Relaxed point defects in Cu2ZnSiSe2S2 (C2)

Each is one defect in a periodic cell, named by the atoms that it adds and removes. Nearby atoms may have rearranged, and its site needn't be the most stable one. Unless it was free, the lattice is the bulk crystal's, which may come from another functional.

Ag in place of one Cu atom (AgCu11S12Se12Si6Zn6), relaxed in r2SCAN:
48
Lattice="3.6393 -8.0449 4.8307 3.6393 8.0449 4.8307 -4.7273 0 9.6497" pbc="T T T"
S 0.36 1.401 1.889
Cu 1.259 -2.713 3.476
Cu 1.298 2.683 3.509
Se -0.511 -1.226 4.151
Zn 3.602 -5.369 4.784
Zn 3.623 5.309 4.81
Zn 3.682 -0.044 4.889
Se 1.745 -3.917 5.505
Se 1.788 1.418 5.493
Cu -0.027 -0.022 6.185
S 4.191 -1.435 6.722
S -1.841 1.257 6.661
S 4.173 3.96 6.674
Si 2.394 -7.946 7.249
Si 2.472 2.757 7.233
Si 2.461 -2.609 7.251
S 0.767 -1.393 7.804
S 0.769 3.958 7.781
Cu -1.029 2.658 8.238
Cu -1.006 -2.71 8.288
Cu 4.957 -0.021 8.304
Se -2.889 -1.32 8.872
Se 3.127 -3.919 9.014
Se 3.184 1.449 8.982
Zn 1.269 -5.41 9.646
Zn 1.348 -0.05 9.655
Zn 1.279 5.319 9.651
Se -0.582 -3.927 10.328
Se 5.413 -1.245 10.324
Se -0.456 1.49 10.27
Cu 3.616 -2.692 11.019
Cu 3.608 2.657 11.022
Ag -2.418 -0.019 11.067
S 1.808 -1.424 11.52
S 1.828 3.97 11.514
Si 0.08 -7.981 12.027
Si 0.132 -2.647 12.097
Si 0.121 2.772 12.06
S 4.316 1.263 12.647
S -1.622 3.93 12.608
S -1.55 -1.53 12.788
Cu 2.529 -0.033 13.133
Se 0.817 -3.988 13.825
Se 0.773 1.445 13.816
Se 3.033 -1.266 15.117
Cu 1.248 -2.724 15.83
Cu 1.249 2.672 15.835
S 2.019 1.267 17.432

Ag in place of one Cu atom (AgCu11S12Se12Si6Zn6, charge -2), loosely relaxed in r2SCAN:
48
Lattice="3.6393 -8.0449 4.8307 3.6393 8.0449 4.8307 -4.7273 0 9.6497" pbc="T T T"
S 0.367 1.39 1.847
Cu 1.334 -2.816 3.517
Cu 1.299 2.597 3.545
Se -0.421 -1.214 4.086
Zn 3.509 -5.237 4.843
Zn 3.435 5.254 4.825
Se 1.863 1.328 5.511
Se 1.813 -3.742 5.66
Cu -0.075 0.009 6.135
S 4.635 -1.367 6.503
S -1.88 1.269 6.664
S 4.156 3.947 6.668
Si 2.401 -7.948 7.212
Si 2.495 2.698 7.244
Si 2.56 -2.162 7.547
S 0.822 3.931 7.814
S 0.288 -1.32 7.868
Cu 5.003 -0.016 8.226
Cu -1.004 2.648 8.217
Cu -1.27 -2.78 8.356
Se -3.11 -1.359 8.916
Se 3.184 1.395 8.988
Se 3.138 -4.071 9.086
Zn 1.275 -0.137 9.54
Zn 1.278 -5.426 9.642
Zn 1.434 5.317 9.642
Se -0.596 -3.945 10.326
Se 5.308 -1.234 10.314
Se -0.446 1.484 10.262
Cu 3.594 -2.805 11.019
Ag -2.398 -0.032 11.005
Cu 3.72 2.719 10.956
S 1.816 -1.441 11.483
S 1.852 3.936 11.493
Si 0.062 -7.976 12.041
Si 0.134 2.766 12.033
Si 0.149 -2.658 12.073
S 4.332 1.27 12.604
S -1.636 3.869 12.585
S -1.529 -1.536 12.742
Cu 2.554 -0.042 13.087
Se 0.829 -4.016 13.783
Se 0.827 1.471 13.781
Zn -0.91 -0.087 14.516
Se 3.213 -1.249 15.053
Cu 1.531 -2.804 15.715
Cu 1.244 2.668 15.847
S 2.05 1.325 17.47
